Relaxed structures from a DFT study of interstitial H in amorphous In-Ga-Zn oxide (In:Ga:Zn = 1:3:2)

They can include metastable forms and reference structures, such as a clean host or a free molecule. Learned potentials proposed many of the starting structures, and made any amorphous part.

A periodic cell (Ga36HIn12O96Zn24, charge -1), relaxed in r2SCAN:
169
Lattice="12.8426 0 0 0 12.8426 0 0 0 12.8426" pbc="T T T"
H 8.886 6.478 0.11
In 2.225 3.111 0.17
O 4.074 8.582 0.189
O 7.106 1.277 0.344
Ga 5.974 2.752 0.315
Ga 10.134 12.113 0.296
In 3.623 6.495 0.39
Zn 10.236 7.651 0.419
In 8.883 2.569 0.545
O 6.308 9.947 0.451
Zn 0.196 5.923 0.609
Zn 12.077 2.852 0.695
O 7.28 4.005 0.704
O 0.761 12.054 0.783
O 10.462 3.811 0.973
O 1.724 6.975 1.128
O 2.234 1.286 1.247
O 4.424 2.937 1.228
Ga 7.082 12.438 1.193
In 7.396 6.039 1.297
O 9.715 9.266 1.303
In 4.399 10.435 1.262
O 0.71 4.114 1.351
O 11.386 6.501 1.454
Zn 1.033 8.642 1.546
Zn 7.779 9.495 1.672
O 5.34 12.434 1.917
Zn 4.089 1.11 1.975
O 10.724 11.929 2.007
O 4.234 5.73 2.232
Ga 10.528 5.098 2.296
O 7.052 7.773 2.298
O 2.547 10.162 2.406
Ga 1.048 11.252 2.411
O 9.012 1.548 2.504
O 12.656 9.841 2.496
Ga 10.838 10.065 2.484
O 7.775 11.415 2.611
O 11.945 1.88 2.72
Zn 1.046 1.553 2.76
O 8.798 5.416 2.815
Zn 5.09 4.035 2.865
Ga 10.611 0.685 2.983
Zn 0.642 4.756 3.184
O 6.33 2.542 3.336
O 5.123 9.696 3.256
O 1.191 12.596 3.632
Ga 3.272 6.115 3.736
Zn 6.043 11.359 3.678
O 3.512 1.657 3.815
O 11.538 4.669 3.836
Ga 8.078 2.232 3.935
O 1.456 6.359 3.854
Zn 5.949 7.844 3.857
O 1.131 3.057 4.081
O 6.292 5.366 4.242
O 10.095 9.975 4.154
Zn 8.914 11.548 4.331
O 3.736 4.442 4.522
In 3.408 9.658 4.456
Zn 12.053 2.885 4.597
Ga 8.116 5.206 4.552
Ga 2.689 0.083 4.665
O 10.258 0.108 4.658
O 4.001 7.518 4.711
O 4.521 12.256 4.675
In 5.443 1.309 4.828
O 8.86 3.542 4.96
O 11.77 7.555 4.955
Ga 0.755 7.579 5.081
O 1.455 9.267 5.09
Ga 2.654 3.001 5.207
O 7.253 11.351 5.316
O 7.513 1.283 5.444
Zn 11.013 5.815 5.391
O 7.037 8.275 5.49
Ga 10.866 9.057 5.526
O 9.139 6.287 5.647
Ga 5.337 4.625 5.721
O 2.535 11.402 5.821
O 2.352 1.257 6.048
O 4.869 2.823 6.185
Ga 6.595 9.873 6.239
O 4.765 9.956 6.2
Zn 11.119 0.148 6.396
Ga 0.863 10.778 6.369
O 11.987 2.214 6.491
O 12.073 9.924 6.547
O 1.439 6.885 6.646
Zn 3.405 7.188 6.623
Ga 8.354 7.616 6.618
Ga 4.242 11.672 6.699
Zn 8.128 3.061 6.828
O 1.809 3.569 6.836
O 6.959 4.631 6.752
O 11.941 5.095 6.933
O 9.66 8.878 6.93
O 5.432 0.249 6.982
O 0.065 12.492 6.989
O 4.446 5.589 7.059
In 7.583 12.713 7.095
Ga 1.004 1.814 7.177
O 9.582 12.305 7.364
Ga 11.37 3.536 7.737
Ga 5.293 1.917 7.803
O 7.314 10.459 7.84
Ga 0.49 5.896 7.862
O 9.56 3.531 8.11
Zn 3.164 4.331 8.051
Zn 9.604 10.535 8.074
O 7.12 1.908 8.205
O 7.454 7.46 8.232
O 1.209 10.269 8.187
O 3.493 8.2 8.262
Zn 12.479 9.015 8.285
In 6.318 5.71 8.362
O 3.845 11.437 8.466
Ga 2.909 9.88 8.736
O 4.138 2.846 8.865
O 12.412 7.208 8.904
O 1.067 1.346 8.954
O 1.781 5.29 9.05
In 0.106 12.176 9.131
O 11.573 10.412 9.33
O 12.112 3.659 9.382
In 7.071 9.151 9.528
O 4.768 5.665 9.736
Ga 9.167 4.179 9.798
Ga 4.021 7.343 9.799
O 11.5 0.858 9.921
O 5.32 0.689 10.111
O 7.523 5.091 10.052
O 9.001 10.262 10.053
O 8.464 0.261 10.241
Zn 7.092 1.673 10.213
Ga 12.82 2.208 10.228
O 10.049 5.701 10.338
O 5.322 8.421 10.424
Ga 4.252 2.113 10.538
Ga 11.618 6.632 10.471
O 3.052 10.105 10.515
O 6.358 10.893 10.575
In 4.45 11.662 10.577
Ga 9.961 1.18 10.773
Ga 1.747 5.65 10.833
Ga 10.627 9.79 10.785
O 8.974 2.769 10.988
Zn 8.53 6.675 10.997
Ga 7.955 11.537 11.001
O 2.696 7.217 11.056
O 0.997 12.153 11.06
Zn 5.866 5.042 11.24
O 5.69 3.069 11.337
O 10.83 8.08 11.382
O 7.686 8.256 11.428
O 0.057 5.843 11.504
O 2.869 1.648 11.565
Zn 2.478 8.991 11.897
O 0.326 2.442 12.012
O 2.884 4.793 12.04
O 11.16 11.027 12.071
Ga 5.921 8.421 12.224
Ga 0.184 10.993 12.236
Ga 2.128 0.115 12.497
O 0.717 9.306 12.531
O 10.271 1.041 12.642
O 5.781 6.427 12.641
O 3.644 11.86 12.582
O 8.37 11.708 12.796

A periodic cell (Ga36HIn12O96Zn24, charge -1), relaxed in HSE06:
169
Lattice="12.8426 0 0 0 12.8426 0 0 0 12.8426" pbc="T T T"
In 2.224 3.116 0.141
H 8.884 6.473 0.128
O 4.061 8.585 0.192
Ga 5.985 2.753 0.312
Ga 10.115 12.119 0.313
O 7.109 1.278 0.377
In 3.605 6.512 0.408
Zn 10.27 7.679 0.449
In 8.882 2.565 0.543
O 6.299 9.928 0.47
Zn 0.203 5.928 0.616
Zn 12.085 2.874 0.677
O 7.292 4.01 0.675
O 0.781 12.062 0.769
O 10.458 3.801 0.966
O 1.717 6.992 1.142
O 2.229 1.302 1.215
O 4.424 2.937 1.201
Ga 7.064 12.423 1.187
O 0.715 4.112 1.348
In 7.411 6.035 1.289
O 9.717 9.267 1.348
In 4.397 10.434 1.261
O 11.379 6.478 1.462
Zn 1.057 8.683 1.524
Zn 7.773 9.48 1.691
Zn 4.077 1.115 1.943
O 5.326 12.426 1.908
O 10.697 11.946 2.023
O 4.202 5.741 2.243
Ga 10.518 5.078 2.295
O 7.061 7.746 2.311
O 2.547 10.172 2.396
Ga 1.05 11.266 2.393
O 9.031 1.591 2.504
O 12.656 9.868 2.484
Ga 10.844 10.088 2.504
O 7.756 11.418 2.612
Zn 1.052 1.56 2.746
O 11.948 1.874 2.743
O 8.785 5.372 2.816
Zn 5.041 4.044 2.85
Ga 10.602 0.7 2.997
Zn 0.617 4.755 3.184
O 6.302 2.588 3.301
O 5.104 9.687 3.257
O 1.2 12.605 3.61
Ga 3.248 6.115 3.749
Zn 6.034 11.343 3.694
O 3.489 1.657 3.792
O 11.513 4.655 3.845
Ga 8.034 2.235 3.9
O 1.438 6.349 3.875
Zn 5.938 7.811 3.861
O 1.129 3.066 4.076
O 10.124 9.996 4.178
O 6.279 5.39 4.271
Zn 8.899 11.548 4.322
In 3.396 9.651 4.445
O 3.725 4.445 4.529
Ga 8.098 5.199 4.546
Zn 12.063 2.87 4.6
Ga 2.677 0.084 4.659
O 10.251 0.11 4.665
O 3.973 7.518 4.714
O 4.512 12.272 4.673
In 5.406 1.331 4.761
O 8.762 3.511 4.998
O 11.769 7.559 4.966
Ga 0.752 7.585 5.09
O 1.45 9.271 5.075
O 7.45 1.118 5.244
Ga 2.637 3.01 5.198
O 7.252 11.264 5.329
Zn 11.017 5.822 5.399
O 6.995 8.219 5.522
Ga 10.872 9.058 5.545
O 9.129 6.256 5.649
Ga 5.329 4.641 5.732
O 2.527 11.409 5.808
O 2.336 1.266 6.028
O 4.902 2.824 6.152
O 4.737 9.96 6.184
Ga 6.555 9.819 6.253
Zn 11.105 0.087 6.403
Ga 0.866 10.762 6.372
O 12.004 2.227 6.506
Zn 3.401 7.185 6.636
Ga 8.336 7.579 6.621
O 12.085 9.892 6.581
O 1.433 6.909 6.66
Ga 4.239 11.684 6.675
O 1.825 3.563 6.838
O 6.931 4.663 6.793
Zn 8.157 3.168 6.888
O 11.954 5.11 6.945
O 9.631 8.855 6.907
O 5.439 0.251 6.971
O 0.045 12.46 7
In 7.562 12.746 6.976
O 4.434 5.583 7.073
Ga 1.007 1.83 7.175
O 9.518 12.276 7.336
Ga 11.4 3.55 7.748
Ga 5.314 1.927 7.758
Ga 0.489 5.923 7.879
O 7.274 10.379 7.857
Zn 9.37 10.496 8.001
O 7.152 1.903 8.127
O 9.595 3.574 8.141
Zn 3.163 4.322 8.066
O 1.266 10.264 8.161
O 7.463 7.442 8.251
O 3.541 8.206 8.265
Zn 12.523 9.037 8.333
In 6.306 5.724 8.393
O 3.887 11.444 8.451
Ga 2.957 9.891 8.716
O 4.178 2.836 8.85
O 1.073 1.338 8.939
O 12.409 7.215 8.925
O 1.781 5.299 9.056
In 0.14 12.175 9.136
O 12.147 3.652 9.382
O 11.769 10.406 9.487
In 7.061 9.117 9.559
Ga 9.181 4.196 9.829
O 4.771 5.675 9.755
Ga 4.019 7.348 9.811
O 11.516 0.857 9.931
O 9.043 10.254 10.028
O 5.357 0.686 10.118
O 7.533 5.1 10.067
O 8.497 0.245 10.246
Zn 7.127 1.638 10.155
Ga 12.837 2.197 10.22
O 10.064 5.704 10.373
Ga 4.286 2.108 10.527
Ga 11.62 6.652 10.493
O 5.325 8.405 10.452
O 3.094 10.12 10.492
O 6.386 10.881 10.576
In 4.489 11.66 10.566
Ga 9.979 1.177 10.778
Ga 1.742 5.667 10.836
Ga 10.661 9.806 10.796
O 8.978 2.756 10.97
Zn 8.537 6.676 11.019
O 2.682 7.234 11.043
Ga 7.987 11.517 10.986
O 1.017 12.179 11.063
O 5.693 3.073 11.341
Zn 5.871 5.043 11.257
O 10.822 8.09 11.401
O 7.683 8.256 11.438
O 2.893 1.661 11.545
O 0.061 5.86 11.512
Zn 2.486 9.016 11.867
O 0.339 2.458 11.997
O 2.865 4.823 12.059
O 11.151 11.029 12.114
Ga 5.916 8.408 12.246
Ga 0.179 11.021 12.218
Ga 2.151 0.117 12.477
O 0.737 9.345 12.521
O 10.258 1.039 12.644
O 3.666 11.865 12.562
O 5.773 6.43 12.665
O 8.359 11.708 12.789

A periodic cell (Ga36In12O96Zn24), relaxed in r2SCAN:
168
Lattice="12.8426 0 0 0 12.8426 0 0 0 12.8426" pbc="T T T"
In 2.152 3.093 0.112
O 4.067 8.557 0.223
O 7.101 1.298 0.343
Ga 5.949 2.754 0.3
Ga 10.149 12.132 0.31
In 3.589 6.469 0.353
Zn 10.524 7.923 0.377
O 6.339 9.876 0.469
In 8.844 2.611 0.551
Zn 0.173 5.928 0.573
Zn 12.023 2.881 0.692
O 7.197 4.038 0.75
O 0.749 12.038 0.767
O 10.413 3.852 0.96
O 4.349 2.845 1.143
O 1.715 6.946 1.146
O 2.175 1.281 1.219
Ga 7.12 12.48 1.233
O 0.679 4.131 1.326
O 11.314 6.516 1.339
O 9.739 9.33 1.341
In 4.433 10.411 1.255
Zn 1.124 8.663 1.581
Zn 7.799 9.451 1.683
In 6.776 5.828 1.822
Zn 4.025 0.997 1.889
O 5.354 12.414 1.894
O 10.743 11.972 2.022
O 4.337 5.674 2.202
Ga 10.431 5.166 2.257
O 6.995 7.777 2.358
O 2.545 10.154 2.393
Ga 1.051 11.267 2.403
O 8.973 1.569 2.504
O 12.666 9.853 2.507
Ga 10.855 10.131 2.539
O 7.785 11.436 2.642
Zn 1.007 1.591 2.742
O 11.911 1.928 2.716
O 8.717 5.46 2.817
Zn 4.706 3.696 2.881
Ga 10.582 0.728 2.99
Zn 0.63 4.824 3.143
O 6.301 2.582 3.349
O 5.126 9.746 3.285
O 1.214 12.633 3.6
O 3.546 1.736 3.744
Ga 3.336 6.162 3.696
Zn 6.056 11.397 3.694
O 11.518 4.755 3.77
O 1.512 6.392 3.834
Ga 8.059 2.293 3.931
O 1.113 3.114 4.049
Zn 5.983 7.976 3.968
O 6.34 5.459 4.189
O 10.08 10.002 4.186
Zn 8.908 11.583 4.364
O 3.724 4.465 4.494
In 3.411 9.709 4.466
Ga 2.704 0.135 4.627
Zn 12.019 2.962 4.557
Ga 8.153 5.26 4.615
O 4.511 12.304 4.648
O 10.253 0.138 4.663
O 4.027 7.552 4.705
In 5.449 1.331 4.84
O 8.892 3.578 4.947
O 11.81 7.608 4.953
Ga 0.797 7.612 5.065
O 1.476 9.307 5.103
Ga 2.596 3.059 5.211
Zn 11.044 5.869 5.361
O 7.246 11.387 5.357
O 7.519 1.341 5.455
Ga 10.884 9.091 5.542
O 7.017 8.287 5.641
Ga 5.364 4.66 5.65
O 9.183 6.361 5.672
O 2.534 11.466 5.815
O 2.356 1.309 6.001
O 4.89 2.875 6.171
O 4.758 10.012 6.214
Ga 6.587 9.926 6.306
Zn 11.114 0.203 6.397
O 11.978 2.25 6.449
Ga 0.876 10.829 6.371
O 12.08 10.002 6.536
O 1.475 6.909 6.626
Zn 3.432 7.215 6.629
O 7.004 4.703 6.659
Ga 8.4 7.65 6.706
Ga 4.218 11.72 6.718
Zn 8.128 3.08 6.806
O 1.781 3.59 6.837
O 11.957 5.124 6.898
O 5.418 0.289 6.974
O 4.47 5.597 7.018
O 9.699 8.922 6.972
O 0.082 12.565 6.988
Ga 0.978 1.796 7.149
In 7.584 12.774 7.112
O 9.579 12.359 7.374
Ga 11.37 3.569 7.696
Ga 5.283 1.961 7.792
Ga 0.5 5.93 7.828
O 7.317 10.489 7.899
Zn 3.161 4.349 8.029
O 9.562 3.537 8.074
Zn 9.603 10.592 8.084
O 7.106 1.953 8.206
O 1.212 10.298 8.19
In 6.317 5.71 8.313
O 3.551 8.228 8.271
Zn 12.467 9.059 8.262
O 7.576 7.432 8.374
O 3.82 11.476 8.483
Ga 2.911 9.898 8.739
O 1.044 1.389 8.945
O 4.121 2.869 8.859
O 12.416 7.246 8.863
O 1.779 5.313 9.022
In 0.097 12.215 9.132
O 11.541 10.469 9.287
O 12.049 3.695 9.373
In 7.082 9.197 9.599
O 4.801 5.686 9.724
Ga 9.21 4.165 9.774
Ga 4.059 7.369 9.816
O 11.485 0.872 9.929
O 7.518 5.027 9.975
O 5.309 0.705 10.114
O 8.972 10.301 10.089
Zn 7.071 1.716 10.215
Ga 12.782 2.249 10.203
O 8.445 0.305 10.256
O 10.034 5.746 10.261
Ga 11.616 6.651 10.42
Ga 4.23 2.124 10.529
O 5.401 8.368 10.492
O 3.115 10.067 10.519
Zn 8.438 6.723 10.624
O 6.348 10.913 10.636
In 4.442 11.686 10.592
Ga 9.955 1.203 10.798
Ga 1.742 5.665 10.801
Ga 10.621 9.847 10.75
O 8.993 2.804 11.007
Ga 7.936 11.596 11.037
O 1 12.108 11.045
O 2.719 7.214 11.057
Zn 5.908 5.057 11.241
O 5.685 3.077 11.322
O 10.879 8.136 11.327
O 2.829 1.631 11.526
O 0.051 5.876 11.468
O 7.774 8.163 11.529
Zn 2.492 8.991 11.909
O 0.267 2.469 11.993
O 2.85 4.776 12.01
O 11.161 11.025 12.082
Ga 0.185 10.959 12.237
Ga 5.978 8.324 12.3
Ga 2.1 0.099 12.474
O 0.723 9.276 12.553
O 3.634 11.869 12.599
O 10.261 1.065 12.664
O 5.749 6.38 12.7
O 8.377 11.732 12.825

A periodic cell (Ga36HIn12O96Zn24, charge +1), relaxed in r2SCAN:
169
Lattice="12.8426 0 0 0 12.8426 0 0 0 12.8426" pbc="T T T"
In 2.18 3.125 0.131
O 8.343 11.799 0.082
O 7.086 1.404 0.296
Ga 5.945 2.879 0.331
O 3.966 8.669 0.296
Ga 10.142 12.143 0.287
Zn 10.156 7.743 0.376
In 8.849 2.649 0.469
Zn 0.086 5.828 0.502
In 3.47 6.511 0.473
O 6.363 9.851 0.453
Zn 12.018 2.824 0.685
O 7.264 4.125 0.713
O 0.777 12.052 0.712
O 10.422 3.869 0.931
O 1.558 6.944 1.135
O 2.22 1.298 1.221
O 4.38 2.978 1.239
In 4.407 10.629 1.167
O 0.66 4.102 1.318
O 9.73 9.365 1.346
Ga 7.202 12.698 1.338
In 7.247 6.153 1.401
O 11.336 6.565 1.364
Zn 0.646 8.512 1.376
Zn 7.832 9.55 1.706
O 5.38 12.526 1.862
Zn 4.066 1.159 1.983
O 10.784 11.997 1.981
Ga 10.484 5.177 2.242
O 4.194 5.758 2.289
O 8.901 1.493 2.423
O 12.682 9.88 2.415
Ga 1.082 11.296 2.373
O 6.805 7.892 2.504
Ga 10.865 10.165 2.499
O 2.714 10.476 2.511
Zn 1.006 1.598 2.725
O 11.896 1.948 2.662
O 7.789 11.508 2.667
O 8.773 5.573 2.808
H 5.737 9.032 2.801
Ga 10.573 0.746 2.934
Zn 4.973 3.991 2.881
Zn 0.617 4.819 3.119
O 5.176 9.806 3.126
O 6.284 2.556 3.358
O 1.108 12.655 3.606
Zn 6.06 11.49 3.677
O 3.487 1.69 3.823
O 11.505 4.722 3.768
Ga 3.264 6.124 3.811
Ga 8.038 2.203 3.912
O 1.461 6.351 3.91
O 1.111 3.118 4.034
Zn 6.013 7.361 4.204
O 10.172 10.077 4.179
O 6.339 5.383 4.314
In 3.395 9.714 4.42
Zn 8.937 11.612 4.385
Zn 12.036 2.945 4.546
Ga 2.614 0.112 4.646
O 10.233 0.228 4.626
O 3.778 4.447 4.558
Ga 8.19 5.197 4.557
O 4.468 12.258 4.621
O 4.009 7.563 4.736
In 5.406 1.31 4.865
O 8.868 3.516 4.897
O 11.807 7.559 4.891
Ga 0.787 7.601 5.108
O 1.424 9.314 5.075
Ga 2.621 3.037 5.163
O 7.247 11.328 5.297
O 7.502 1.264 5.439
Zn 11.04 5.835 5.354
Ga 10.878 9.014 5.471
O 9.166 6.297 5.672
O 6.976 8.206 5.665
Ga 5.381 4.572 5.783
O 2.477 11.459 5.834
O 2.285 1.318 6.02
O 4.698 10.001 6.128
O 4.909 2.808 6.239
Ga 6.532 9.88 6.199
Zn 11.143 0.294 6.337
Ga 0.833 10.747 6.393
O 12.017 2.241 6.455
O 12.023 9.867 6.618
O 1.477 6.983 6.706
Zn 3.449 7.218 6.694
Ga 8.391 7.6 6.699
Ga 4.175 11.708 6.69
Zn 8.11 2.995 6.79
O 1.847 3.68 6.812
O 6.998 4.613 6.81
O 11.988 5.088 6.857
O 9.639 8.92 6.853
O 5.393 0.239 6.96
O 12.829 12.393 7.009
O 4.505 5.62 7.051
In 7.585 12.654 7.109
Ga 1.042 1.988 7.195
O 9.623 12.314 7.276
Ga 11.359 3.566 7.688
Zn 10.219 10.6 7.748
Ga 0.528 5.857 7.831
O 7.112 10.568 7.803
Ga 5.311 1.875 7.859
O 9.557 3.499 8.05
Zn 3.236 4.388 8.063
O 7.164 1.804 8.188
O 1.23 10.173 8.215
O 7.555 7.472 8.348
O 3.795 8.269 8.279
In 6.327 5.751 8.387
Zn 12.546 8.932 8.351
O 3.72 11.514 8.47
Ga 2.955 9.861 8.71
O 1.063 1.404 8.926
O 4.166 2.885 8.865
O 12.385 7.131 8.867
O 1.831 5.32 9.028
In 0.115 12.248 9.102
O 12.151 3.705 9.306
O 11.476 10.371 9.293
In 7.061 9.287 9.399
Ga 9.125 4.115 9.731
O 4.749 5.777 9.729
O 11.511 0.88 9.896
Ga 4.196 7.543 9.934
O 5.337 0.764 10.066
O 7.491 5.053 10.067
Zn 7.173 1.54 10.185
Ga 12.805 2.265 10.202
O 8.517 0.079 10.282
O 10.05 5.591 10.333
Ga 11.597 6.564 10.437
O 3.476 9.803 10.46
O 8.78 9.94 10.499
In 4.44 11.734 10.497
Ga 4.26 2.185 10.552
O 5.853 8.118 10.629
O 6.301 10.899 10.594
Ga 9.962 1.106 10.764
Ga 1.821 5.716 10.792
Ga 10.57 9.735 10.776
O 8.899 2.676 10.897
O 1.058 12.068 10.969
Zn 8.483 6.412 11.104
O 2.795 7.266 11.106
Ga 7.893 11.45 11.18
Zn 5.728 5.118 11.265
O 10.871 8.037 11.346
O 5.593 3.181 11.387
O 0.104 5.831 11.425
O 2.844 1.666 11.519
Zn 2.448 9.075 11.874
O 0.291 2.418 11.996
O 11.121 11.058 12.004
O 2.868 4.822 12.051
Ga 0.137 11.02 12.179
O 0.67 9.319 12.411
Ga 2.1 0.159 12.453
Ga 5.739 8.355 12.467
O 3.604 11.874 12.456
O 10.277 1.081 12.632
O 5.604 6.445 12.758
O 8.318 7.194 12.757

A periodic cell (Ga36HIn12O96Zn24, charge +1), relaxed in HSE06:
169
Lattice="12.8426 0 0 0 12.8426 0 0 0 12.8426" pbc="T T T"
In 2.165 3.125 0.109
O 8.322 11.786 0.057
O 7.091 1.406 0.341
Ga 5.953 2.881 0.338
O 3.951 8.664 0.29
Ga 10.114 12.138 0.289
Zn 10.164 7.746 0.388
In 8.847 2.641 0.509
Zn 0.097 5.837 0.503
In 3.468 6.509 0.485
O 6.337 9.841 0.461
Zn 12.025 2.841 0.698
O 7.268 4.125 0.718
O 0.798 12.05 0.71
O 10.416 3.865 0.935
O 1.564 6.962 1.127
O 2.216 1.312 1.2
O 4.389 2.973 1.24
In 4.384 10.616 1.161
O 0.667 4.109 1.318
Ga 7.147 12.651 1.295
In 7.256 6.151 1.395
O 11.334 6.551 1.367
Zn 0.662 8.538 1.36
O 9.73 9.371 1.353
Zn 7.823 9.529 1.701
O 5.344 12.503 1.836
Zn 4.054 1.165 1.977
O 10.761 12.005 1.977
Ga 10.481 5.17 2.245
O 4.181 5.758 2.294
O 12.682 9.898 2.409
Ga 1.091 11.299 2.371
O 8.944 1.554 2.454
O 6.806 7.876 2.5
Ga 10.868 10.176 2.495
O 2.709 10.457 2.513
O 7.767 11.521 2.647
Zn 1.026 1.603 2.728
O 11.915 1.94 2.668
O 8.769 5.559 2.811
H 5.722 9.029 2.794
Ga 10.581 0.754 2.937
Zn 4.944 3.98 2.886
Zn 0.611 4.822 3.126
O 5.163 9.793 3.119
O 6.277 2.562 3.365
O 1.134 12.656 3.595
Zn 6.05 11.474 3.672
O 3.482 1.693 3.823
O 11.496 4.72 3.775
Ga 3.264 6.122 3.819
Ga 8.025 2.206 3.919
O 1.465 6.358 3.91
O 1.117 3.127 4.037
Zn 6.014 7.357 4.204
O 10.18 10.074 4.173
O 6.341 5.388 4.345
In 3.391 9.7 4.418
Zn 8.935 11.61 4.361
Zn 12.049 2.943 4.545
O 10.25 0.211 4.618
O 3.775 4.449 4.566
Ga 8.188 5.197 4.557
O 4.471 12.275 4.616
Ga 2.619 0.113 4.652
O 4.005 7.561 4.737
In 5.399 1.316 4.853
O 8.829 3.513 4.928
O 11.817 7.565 4.908
Ga 0.795 7.602 5.113
O 1.437 9.312 5.087
Ga 2.619 3.037 5.165
O 7.251 11.3 5.281
O 7.48 1.217 5.397
Zn 11.042 5.844 5.364
Ga 10.887 9.023 5.469
O 9.159 6.29 5.678
O 6.979 8.206 5.663
Ga 5.38 4.577 5.796
O 2.478 11.465 5.839
O 2.273 1.319 6.012
O 4.696 10.011 6.104
O 4.914 2.806 6.225
Ga 6.524 9.872 6.192
Zn 11.135 0.288 6.341
Ga 0.842 10.748 6.41
O 12.022 2.247 6.463
O 12.03 9.869 6.615
O 1.479 6.974 6.705
Zn 3.45 7.209 6.705
Ga 8.393 7.606 6.691
Ga 4.175 11.707 6.688
Zn 8.122 3.02 6.817
O 1.859 3.666 6.817
O 6.977 4.605 6.847
O 9.645 8.919 6.842
O 11.994 5.095 6.868
O 5.389 0.236 6.958
O 12.818 12.381 7.03
O 4.503 5.613 7.064
In 7.575 12.64 7.065
Ga 1.043 1.99 7.195
O 9.604 12.306 7.266
Ga 11.368 3.573 7.694
Ga 5.321 1.88 7.83
Ga 0.529 5.869 7.842
O 7.094 10.563 7.792
Zn 10.216 10.6 7.751
O 9.571 3.512 8.067
Zn 3.238 4.371 8.076
O 7.167 1.784 8.158
O 1.244 10.165 8.214
O 7.546 7.481 8.334
O 3.804 8.276 8.28
In 6.338 5.759 8.399
Zn 12.547 8.945 8.354
O 3.741 11.505 8.469
Ga 2.964 9.863 8.709
O 1.051 1.405 8.922
O 4.185 2.86 8.867
O 12.39 7.141 8.873
O 1.829 5.316 9.033
In 0.102 12.267 9.111
O 12.162 3.702 9.305
O 11.475 10.377 9.298
In 7.059 9.286 9.386
Ga 9.134 4.122 9.746
O 4.769 5.787 9.729
O 11.512 0.888 9.917
Ga 4.204 7.544 9.927
O 5.359 0.749 10.116
Zn 7.195 1.511 10.144
O 7.505 5.067 10.073
Ga 12.807 2.268 10.202
O 8.542 0.072 10.28
O 10.067 5.59 10.338
Ga 11.603 6.576 10.44
O 3.474 9.811 10.455
O 8.787 9.936 10.466
In 4.458 11.72 10.494
Ga 4.279 2.171 10.558
O 5.85 8.134 10.625
O 6.313 10.891 10.579
Ga 9.963 1.116 10.777
Ga 1.821 5.725 10.793
Ga 10.572 9.74 10.777
O 8.896 2.673 10.887
O 1.035 12.082 10.97
Zn 8.508 6.415 11.112
O 2.801 7.265 11.087
Ga 7.907 11.441 11.148
Zn 5.735 5.122 11.268
O 10.866 8.044 11.345
O 5.573 3.193 11.409
O 0.11 5.853 11.424
O 2.845 1.67 11.509
Zn 2.44 9.064 11.854
O 0.286 2.441 11.992
O 11.111 11.061 12.011
O 2.847 4.837 12.07
Ga 0.127 11.039 12.184
Ga 2.111 0.158 12.441
O 0.669 9.342 12.402
O 3.601 11.863 12.439
Ga 5.716 8.355 12.461
O 10.248 1.073 12.641
O 5.601 6.454 12.764
O 8.334 7.176 12.771
